Relaxed structures from a DFT study of Sc on Au's site at the intrinsic stacking fault on (111) in Au (Fm-3m)

They can include metastable forms, forms that only their symmetry keeps from distorting, and reference structures, such as a clean host or a free molecule. Many lattices were held, and may come from another functional. Learned potentials proposed many of the starting structures, and made any amorphous part.

A periodic cell with the fault and a point defect at one site (131 Au and 1 Sc atoms), relaxed in r2SCAN:
132
Lattice="8.7537 -5.054 0 0 10.108 0 0 0 26.2549" pbc="T T T"
Au 5.836 -3.37 2.359
Au 1.459 -0.843 2.361
Au 4.375 -0.841 2.356
Au 7.296 -0.843 2.359
Au 0 1.685 2.361
Au 2.918 1.685 2.361
Au 5.835 1.684 2.359
Au 1.459 4.21 2.356
Au 4.376 4.211 2.359
Au 7.297 4.213 2.356
Au 0 6.739 2.359
Au 2.918 6.739 2.359
Au 7.294 -4.211 4.741
Au 5.83 -1.681 4.734
Au 8.753 -1.684 4.741
Au 1.459 0.842 4.741
Au 4.378 0.843 4.741
Au 7.295 0.842 4.741
Au 2.919 3.37 4.741
Au 5.841 3.373 4.734
Au 1.459 5.89 4.734
Au 4.377 5.896 4.741
Au 0 8.422 4.741
Au 2.918 8.422 4.741
Au 4.373 -2.526 7.124
Au 7.288 -2.523 7.115
Au 0.001 0.001 7.122
Au 2.917 0.001 7.122
Au 5.833 0.003 7.124
Au 1.459 2.525 7.122
Au 4.384 2.531 7.115
Au 7.299 2.528 7.124
Au -0.001 5.05 7.124
Au 2.919 5.05 7.124
Au 5.839 5.057 7.124
Au 1.459 7.573 7.115
Au 5.832 -3.363 9.506
Au 1.459 -0.833 9.523
Au 4.374 -0.84 9.508
Au 7.287 -0.842 9.506
Au 0.008 1.68 9.523
Au 2.909 1.68 9.523
Au 5.84 1.691 9.506
Au 1.459 4.208 9.508
Au 4.384 4.212 9.506
Au 7.298 4.213 9.508
Au 0.003 6.732 9.506
Au 2.915 6.732 9.506
Au 7.312 -4.21 11.904
Au 2.907 -1.671 11.904
Au 5.834 -1.684 11.903
Sc 1.459 0.842 11.913
Au 4.359 0.844 11.904
Au 7.295 0.842 11.902
Au 0.007 3.353 11.904
Au 2.911 3.353 11.904
Au 5.837 3.37 11.903
Au 1.459 5.894 11.903
Au 4.377 5.896 11.902
Au 0.011 8.437 11.904
Au 5.831 -3.364 14.312
Au 1.459 -0.835 14.297
Au 4.374 -0.841 14.314
Au 7.288 -0.841 14.312
Au 0.006 1.681 14.297
Au 2.912 1.681 14.297
Au 5.84 1.689 14.312
Au 1.459 4.209 14.314
Au 4.383 4.213 14.312
Au 7.297 4.213 14.314
Au 0.002 6.732 14.312
Au 2.916 6.732 14.312
Au 5.835 -1.684 16.703
Au 8.752 -1.682 16.711
Au 1.459 0.842 16.706
Au 4.38 0.843 16.711
Au 7.295 0.842 16.705
Au 2.92 3.372 16.711
Au 5.836 3.37 16.703
Au 8.753 3.366 16.711
Au 1.459 5.896 16.703
Au 4.377 5.896 16.705
Au 7.292 5.897 16.711
Au 2.919 8.42 16.711
Au 4.381 -2.528 19.09
Au 7.294 -2.527 19.088
Au 0 0 19.087
Au 2.918 0 19.087
Au 5.839 -0.003 19.09
Au 1.459 2.527 19.087
Au 4.377 2.527 19.088
Au 7.291 2.526 19.09
Au 0.001 5.058 19.09
Au 2.917 5.058 19.09
Au 5.833 5.051 19.09
Au 1.459 7.581 19.088
Au 5.837 -3.371 21.471
Au 1.459 -0.843 21.468
Au 4.376 -0.842 21.467
Au 7.297 -0.843 21.471
Au -0.001 1.685 21.468
Au 2.918 1.685 21.468
Au 5.834 1.683 21.471
Au 1.459 4.211 21.467
Au 4.375 4.211 21.471
Au 7.295 4.212 21.467
Au -0.001 6.741 21.471
Au 2.919 6.741 21.471
Au 5.836 -1.685 23.85
Au 1.459 0.842 23.846
Au 5.836 3.369 23.85
Au 1.459 5.896 23.85
Au 2.919 -1.684 23.852
Au 4.377 0.841 23.852
Au 7.295 0.842 23.85
Au 0.001 3.37 23.852
Au 2.917 3.37 23.852
Au 8.753 3.37 23.852
Au 4.377 5.896 23.85
Au 7.295 5.895 23.852
Au 4.377 -2.527 26.232
Au 7.295 -2.527 26.23
Au 0.003 0.001 26.232
Au 2.915 0.001 26.232
Au 5.836 0 26.232
Au 1.459 2.524 26.232
Au 4.376 2.527 26.23
Au 7.295 2.527 26.232
Au 0 5.054 26.232
Au 2.918 5.054 26.232
Au 5.836 5.054 26.232
Au 1.459 7.581 26.23

A periodic cell with the fault and a point defect at one site (131 Au and 1 Sc atoms), relaxed in r2SCAN:
132
Lattice="8.7537 -5.054 0 0 10.108 0 0 0 26.2549" pbc="T T T"
Au 5.836 -3.369 2.355
Au 8.753 -3.369 2.359
Au 4.377 -0.844 2.359
Au 7.289 -0.839 2.35
Au 2.918 1.685 2.358
Au 5.837 1.685 2.359
Au 1.458 4.212 2.359
Au 4.378 4.212 2.359
Au 7.3 4.215 2.35
Au 0 6.739 2.355
Au 2.918 6.732 2.35
Au 1.459 9.264 2.359
Au 7.296 -4.209 4.74
Au 5.833 -1.685 4.74
Au 8.747 -1.681 4.732
Au 1.461 0.843 4.74
Au 4.375 0.843 4.74
Au 7.293 0.845 4.74
Au 2.918 3.367 4.74
Au 5.843 3.373 4.732
Au 1.458 5.894 4.74
Au 4.378 5.894 4.74
Au 0.003 8.423 4.74
Au 2.918 8.415 4.732
Au 7.293 -2.523 7.125
Au -0.001 0 7.12
Au 2.918 0.008 7.14
Au 5.836 0 7.12
Au 8.749 0 7.125
Au 1.466 2.523 7.14
Au 4.37 2.523 7.14
Au 7.297 2.531 7.125
Au 2.918 5.055 7.12
Au 5.841 5.054 7.125
Au 1.462 7.577 7.125
Au 4.374 7.577 7.125
Au 5.836 -3.369 9.509
Au 1.468 -0.826 9.511
Au 4.367 -0.826 9.511
Au 7.295 -0.843 9.51
Au 0.018 1.685 9.511
Sc 2.918 1.685 9.52
Au 5.817 1.685 9.511
Au 1.468 4.196 9.511
Au 4.368 4.196 9.511
Au 7.294 4.211 9.51
Au 0 6.739 9.509
Au 2.918 6.739 9.51
Au 5.839 -1.685 11.904
Au 8.752 -1.684 11.915
Au 1.463 0.845 11.892
Au 4.372 0.845 11.892
Au 7.297 0.84 11.904
Au 2.918 3.364 11.892
Au 5.837 3.37 11.915
Au 8.75 3.369 11.904
Au 1.46 5.9 11.904
Au 4.376 5.9 11.904
Au 7.292 5.894 11.904
Au 2.918 8.422 11.915
Au 5.836 -3.369 14.312
Au 8.751 -3.368 14.319
Au 4.377 -0.846 14.319
Au 7.292 -0.84 14.31
Au 2.918 1.685 14.311
Au 5.839 1.686 14.319
Au 1.456 4.214 14.319
Au 4.38 4.214 14.319
Au 7.298 4.213 14.31
Au 0 6.739 14.312
Au 2.918 6.735 14.31
Au 1.458 9.262 14.319
Au 5.838 -1.686 16.708
Au 8.751 -1.683 16.706
Au 1.459 0.843 16.704
Au 4.376 0.843 16.704
Au 7.297 0.842 16.708
Au 2.918 3.369 16.704
Au 5.839 3.371 16.706
Au 8.752 3.368 16.708
Au 1.458 5.899 16.708
Au 4.377 5.899 16.708
Au 7.292 5.895 16.708
Au 2.918 8.42 16.706
Au 4.377 -2.525 19.089
Au 7.296 -2.528 19.089
Au 0 0 19.084
Au 2.918 0 19.085
Au 5.836 0 19.084
Au 1.459 2.527 19.085
Au 4.377 2.527 19.085
Au 7.294 2.526 19.089
Au 0.002 5.054 19.089
Au 2.918 5.054 19.084
Au 5.834 5.054 19.089
Au 1.458 7.583 19.089
Au 5.836 -3.369 21.468
Au 1.458 -0.841 21.469
Au 4.378 -0.841 21.469
Au 7.295 -0.842 21.468
Au 0.001 1.683 21.469
Au 2.918 1.685 21.463
Au 5.835 1.683 21.469
Au 1.461 4.212 21.469
Au 4.375 4.212 21.469
Au 7.295 4.212 21.468
Au 0 6.739 21.468
Au 2.918 6.738 21.468
Au 7.294 -4.211 23.85
Au 2.918 -1.684 23.846
Au 5.836 -1.685 23.85
Au 1.461 0.844 23.849
Au 4.374 0.844 23.849
Au 7.295 0.842 23.85
Au 0.001 3.369 23.846
Au 2.918 3.367 23.849
Au 5.835 3.369 23.846
Au 1.459 5.897 23.85
Au 4.377 5.897 23.85
Au 0 8.423 23.85
Au 4.377 -2.526 26.23
Au 7.296 -2.527 26.23
Au 0.003 0.002 26.227
Au 2.918 0 26.233
Au 5.833 0.002 26.227
Au 1.459 2.527 26.233
Au 4.377 2.527 26.233
Au 7.294 2.527 26.23
Au 0.001 5.053 26.23
Au 2.918 5.051 26.227
Au 5.835 5.053 26.23
Au 1.459 7.582 26.23

A periodic cell with the fault and a point defect at one site (131 Au and 1 Sc atoms), relaxed in r2SCAN:
132
Lattice="8.7537 -5.054 0 0 10.108 0 0 0 26.2549" pbc="T T T"
Au 5.828 -3.365 2.347
Au 2.925 1.689 2.347
Au 0 6.73 2.347
Au 1.457 -0.841 2.356
Au 4.375 -0.84 2.356
Au 7.293 -0.845 2.356
Au 0 1.682 2.356
Au 5.839 1.685 2.356
Au 1.46 4.209 2.356
Au 4.379 4.214 2.356
Au 7.297 4.213 2.356
Au 2.915 6.739 2.356
Au 2.919 -1.685 4.736
Au 5.831 -1.685 4.742
Au 4.379 0.847 4.742
Au 7.297 0.838 4.742
Au 0 3.37 4.736
Au 2.923 3.369 4.742
Au 5.835 3.369 4.736
Au 1.457 5.892 4.742
Au 4.374 5.901 4.742
Au 7.301 -4.215 4.755
Au 1.452 0.839 4.755
Au 0 8.431 4.755
Au 4.377 -2.527 7.128
Au 7.304 -2.543 7.127
Sc 0 0 7.129
Au 2.899 0 7.127
Au 5.836 0 7.127
Au 1.45 2.511 7.127
Au 4.377 2.527 7.128
Au 7.304 2.543 7.127
Au 0 5.054 7.128
Au 2.918 5.054 7.127
Au 5.854 5.054 7.127
Au 1.45 7.597 7.127
Au 5.835 -3.369 9.519
Au 1.453 -0.839 9.499
Au 4.38 -0.847 9.513
Au 7.297 -0.838 9.513
Au 0 1.678 9.499
Au 2.919 1.685 9.519
Au 5.831 1.684 9.513
Au 1.457 4.216 9.513
Au 4.374 4.207 9.513
Au 7.301 4.215 9.499
Au 0 6.738 9.519
Au 2.923 6.738 9.513
Au 7.298 -4.214 11.908
Au 2.925 -1.689 11.916
Au 5.839 -1.685 11.909
Au 1.456 0.84 11.908
Au 4.375 0.84 11.909
Au 7.293 0.845 11.909
Au 0 3.378 11.916
Au 2.915 3.369 11.909
Au 5.828 3.365 11.916
Au 1.46 5.899 11.909
Au 4.379 5.894 11.909
Au 0 8.427 11.908
Au 5.835 -3.369 14.313
Au 1.46 -0.843 14.313
Au 4.38 -0.841 14.316
Au 7.293 -0.84 14.316
Au 0 1.686 14.313
Au 2.919 1.685 14.313
Au 5.835 1.682 14.316
Au 1.461 4.214 14.316
Au 4.374 4.213 14.316
Au 7.294 4.211 14.313
Au 0 6.737 14.313
Au 2.918 6.736 14.316
Au 7.294 -4.211 16.703
Au 2.918 -1.685 16.702
Au 5.837 -1.685 16.707
Au 1.459 0.843 16.703
Au 4.376 0.842 16.707
Au 7.295 0.844 16.707
Au 0 3.369 16.702
Au 2.917 3.369 16.707
Au 5.836 3.369 16.702
Au 1.459 5.898 16.707
Au 4.378 5.896 16.707
Au 0 8.423 16.703
Au 4.377 -2.527 19.085
Au 7.297 -2.527 19.087
Au 0 0 19.08
Au 2.917 -0.002 19.087
Au 5.836 0 19.086
Au 1.457 2.527 19.087
Au 4.377 2.527 19.085
Au 7.294 2.528 19.087
Au 0 5.054 19.085
Au 2.918 5.054 19.086
Au 5.836 5.052 19.087
Au 1.46 7.582 19.087
Au 5.836 -3.37 21.464
Au 1.456 -0.841 21.466
Au 4.377 -0.842 21.467
Au 7.295 -0.842 21.467
Au 0 1.681 21.466
Au 2.917 1.684 21.464
Au 5.836 1.684 21.467
Au 1.459 4.212 21.467
Au 4.377 4.212 21.467
Au 7.298 4.213 21.466
Au 0 6.739 21.464
Au 2.918 6.738 21.467
Au 2.915 -1.683 23.843
Au 5.837 -1.686 23.847
Au 4.376 0.842 23.847
Au 7.295 0.844 23.847
Au 0 3.366 23.843
Au 2.917 3.368 23.847
Au 5.838 3.371 23.843
Au 1.459 5.898 23.847
Au 4.378 5.896 23.847
Au 7.294 -4.211 23.85
Au 1.459 0.843 23.85
Au 0 8.423 23.85
Au 4.371 -2.524 26.221
Au 7.294 -2.526 26.23
Au 0 0 26.229
Au 2.919 0.001 26.23
Au 5.836 0 26.226
Au 1.46 2.528 26.23
Au 4.383 2.53 26.221
Au 7.295 2.526 26.23
Au 0 5.047 26.221
Au 2.918 5.054 26.226
Au 5.835 5.055 26.23
Au 1.459 7.58 26.23

A periodic cell with the fault and a point defect at one site (131 Au and 1 Sc atoms), relaxed in r2SCAN:
132
Lattice="8.7537 -5.054 0 0 10.108 0 0 0 26.2549" pbc="T T T"
Au 5.836 -3.369 2.361
Au 1.468 -0.826 2.361
Au 4.368 -0.826 2.361
Au 7.295 -0.842 2.361
Au 0.019 1.685 2.361
Sc 2.918 1.685 2.363
Au 5.817 1.685 2.361
Au 1.468 4.195 2.361
Au 4.368 4.195 2.361
Au 7.295 4.212 2.361
Au 0 6.739 2.361
Au 2.918 6.739 2.361
Au 5.841 -1.685 4.747
Au 1.465 0.846 4.734
Au 4.37 0.846 4.734
Au 7.297 0.838 4.747
Au 2.918 3.362 4.734
Au 8.749 3.369 4.747
Au 1.461 5.901 4.747
Au 4.374 5.901 4.747
Au 7.292 5.892 4.747
Au 2.918 -1.686 4.753
Au -0.001 3.37 4.753
Au 5.837 3.37 4.753
Au 4.378 -2.524 7.132
Au 7.296 -2.53 7.132
Au 2.918 0.002 7.133
Au 5.843 -0.004 7.141
Au 1.461 2.526 7.133
Au 4.375 2.526 7.133
Au 7.293 2.524 7.132
Au 8.746 5.05 7.141
Au 0.003 5.054 7.132
Au 2.918 5.062 7.141
Au 5.833 5.054 7.132
Au 1.457 7.584 7.132
Au 5.836 -3.369 9.516
Au 8.753 -3.37 9.513
Au 4.378 -0.843 9.513
Au 7.301 -0.846 9.521
Au 2.918 1.685 9.513
Au 5.837 1.684 9.513
Au 1.459 4.213 9.513
Au 4.377 4.213 9.513
Au 7.289 4.208 9.521
Au 0 6.739 9.516
Au 2.918 6.745 9.521
Au 1.458 9.265 9.513
Au 7.296 -4.211 11.906
Au 2.918 -1.681 11.909
Au 5.835 -1.684 11.906
Au 1.459 0.842 11.903
Au 4.377 0.842 11.903
Au 7.294 0.843 11.906
Au 0.003 3.368 11.909
Au 2.918 3.37 11.903
Au 5.833 3.368 11.909
Au 1.459 5.895 11.906
Au 4.377 5.895 11.906
Au 0.001 8.424 11.906
Au 5.836 -3.369 14.309
Au 1.457 -0.841 14.311
Au 4.379 -0.841 14.311
Au 7.296 -0.843 14.309
Au 0 1.683 14.311
Au 2.918 1.685 14.304
Au 5.836 1.683 14.311
Au 1.461 4.213 14.311
Au 4.375 4.213 14.311
Au 7.294 4.211 14.309
Au 0 6.739 14.309
Au 2.918 6.74 14.309
Au 7.294 -4.212 16.702
Au 2.918 -1.684 16.699
Au 5.836 -1.685 16.702
Au 1.462 0.844 16.701
Au 4.374 0.844 16.701
Au 7.295 0.842 16.702
Au 0.001 3.369 16.699
Au 2.918 3.366 16.701
Au 5.835 3.369 16.699
Au 1.459 5.897 16.702
Au 4.377 5.897 16.702
Au 0 8.423 16.702
Au 4.376 -2.526 19.082
Au 7.296 -2.527 19.082
Au 0.003 0.001 19.078
Au 2.918 0 19.085
Au 5.833 0.001 19.078
Au 1.459 2.527 19.085
Au 4.377 2.527 19.085
Au 7.293 2.527 19.082
Au 0.001 5.053 19.082
Au 2.918 5.051 19.078
Au 5.835 5.053 19.082
Au 1.459 7.582 19.082
Au 5.836 -3.369 21.46
Au 8.753 -3.369 21.464
Au 4.377 -0.844 21.464
Au 7.289 -0.839 21.456
Au 2.918 1.685 21.464
Au 5.837 1.685 21.464
Au 1.458 4.212 21.464
Au 4.378 4.212 21.464
Au 7.301 4.215 21.456
Au 0 6.739 21.46
Au 2.918 6.732 21.456
Au 1.459 9.264 21.464
Au 7.296 -4.209 23.845
Au 5.833 -1.685 23.845
Au 8.746 -1.68 23.836
Au 1.461 0.843 23.845
Au 4.375 0.843 23.845
Au 7.293 0.845 23.845
Au 2.918 3.367 23.845
Au 5.843 3.374 23.836
Au 1.457 5.894 23.845
Au 4.378 5.894 23.845
Au 0.003 8.423 23.845
Au 2.918 8.415 23.836
Au 7.292 -2.523 26.23
Au 2.918 0.008 26.244
Au 5.837 -0.001 26.224
Au 8.749 0 26.23
Au 1.466 2.523 26.244
Au 4.37 2.523 26.244
Au 7.297 2.531 26.23
Au 2.918 5.055 26.224
Au 5.841 5.054 26.23
Au 8.753 5.053 26.224
Au 1.461 7.577 26.23
Au 4.374 7.577 26.23

A periodic cell with the fault and a point defect at one site (131 Au and 1 Sc atoms), relaxed in r2SCAN:
132
Lattice="8.7537 -5.054 0 0 10.108 0 0 0 26.2549" pbc="T T T"
Au 5.835 -3.369 2.369
Au 1.453 -0.839 2.351
Au 4.379 -0.846 2.364
Au 7.297 -0.838 2.364
Au 0 1.677 2.351
Au 2.919 1.685 2.369
Au 5.831 1.685 2.364
Au 1.457 4.216 2.364
Au 4.374 4.208 2.364
Au 7.301 4.215 2.351
Au 0 6.738 2.369
Au 2.923 6.739 2.364
Au 7.296 -4.213 4.749
Au 5.839 -1.685 4.749
Au 1.457 0.841 4.749
Au 4.375 0.84 4.749
Au 7.293 0.845 4.749
Au 2.915 3.369 4.749
Au 1.46 5.899 4.749
Au 4.378 5.894 4.749
Au 0 8.425 4.749
Au 2.925 -1.689 4.757
Au 0 3.377 4.757
Au 5.829 3.365 4.757
Au 4.382 -2.53 7.137
Au 7.295 -2.526 7.129
Au 0 0 7.13
Au 2.919 -0.001 7.129
Au 5.836 0 7.133
Au 1.459 2.528 7.129
Au 4.371 2.524 7.137
Au 7.294 2.526 7.129
Au 0 5.06 7.137
Au 2.918 5.054 7.133
Au 5.835 5.053 7.129
Au 1.46 7.58 7.129
Au 5.838 -3.371 9.516
Au 1.459 -0.842 9.509
Au 4.376 -0.842 9.512
Au 7.295 -0.843 9.512
Au 0 1.685 9.509
Au 2.916 1.683 9.516
Au 5.837 1.685 9.512
Au 1.459 4.211 9.512
Au 4.378 4.212 9.512
Au 7.295 4.212 9.509
Au 0 6.741 9.516
Au 2.917 6.739 9.512
Au 7.297 -4.213 11.904
Au 2.918 -1.684 11.905
Au 5.836 -1.684 11.903
Au 1.457 0.841 11.904
Au 4.377 0.842 11.903
Au 7.294 0.842 11.903
Au 0 3.369 11.905
Au 2.918 3.37 11.903
Au 5.836 3.37 11.905
Au 1.459 5.896 11.903
Au 4.376 5.896 11.903
Au 0 8.426 11.904
Au 5.836 -3.37 14.306
Au 1.457 -0.841 14.308
Au 4.377 -0.842 14.309
Au 7.294 -0.842 14.309
Au 0 1.682 14.308
Au 2.918 1.684 14.306
Au 5.836 1.684 14.309
Au 1.459 4.212 14.309
Au 4.376 4.212 14.309
Au 7.297 4.213 14.308
Au 0 6.739 14.306
Au 2.918 6.738 14.309
Au 7.295 -4.212 16.702
Au 2.916 -1.683 16.696
Au 5.837 -1.685 16.699
Au 1.459 0.842 16.702
Au 4.376 0.842 16.699
Au 7.295 0.843 16.699
Au 0 3.367 16.696
Au 2.917 3.369 16.699
Au 5.838 3.371 16.696
Au 1.459 5.897 16.699
Au 4.378 5.896 16.699
Au 0 8.423 16.702
Au 4.371 -2.524 19.074
Au 7.294 -2.526 19.082
Au 0 0 19.082
Au 2.919 0.001 19.082
Au 5.836 0 19.079
Au 1.46 2.528 19.082
Au 4.382 2.53 19.074
Au 7.295 2.526 19.082
Au 0 5.048 19.074
Au 2.918 5.054 19.079
Au 5.835 5.055 19.082
Au 1.459 7.58 19.082
Au 5.829 -3.365 21.454
Au 1.457 -0.841 21.463
Au 4.375 -0.84 21.463
Au 7.293 -0.845 21.463
Au 0 1.683 21.463
Au 2.925 1.689 21.454
Au 5.839 1.685 21.463
Au 1.46 4.209 21.463
Au 4.378 4.214 21.463
Au 7.296 4.213 21.463
Au 0 6.731 21.454
Au 2.915 6.739 21.463
Au 2.919 -1.685 23.842
Au 5.831 -1.685 23.848
Au 4.379 0.846 23.848
Au 7.297 0.838 23.848
Au 0 3.37 23.842
Au 2.923 3.369 23.848
Au 5.835 3.369 23.842
Au 1.457 5.892 23.848
Au 4.374 5.9 23.848
Au 7.301 -4.215 23.861
Au 1.453 0.839 23.861
Au 0 8.431 23.861
Au 4.377 -2.527 26.233
Au 7.304 -2.543 26.233
Sc 0 0 26.233
Au 2.9 0 26.233
Au 5.836 0 26.233
Au 1.45 2.511 26.233
Au 4.377 2.527 26.233
Au 7.304 2.543 26.233
Au 0 5.054 26.233
Au 2.918 5.054 26.233
Au 5.854 5.054 26.233
Au 1.45 7.597 26.233
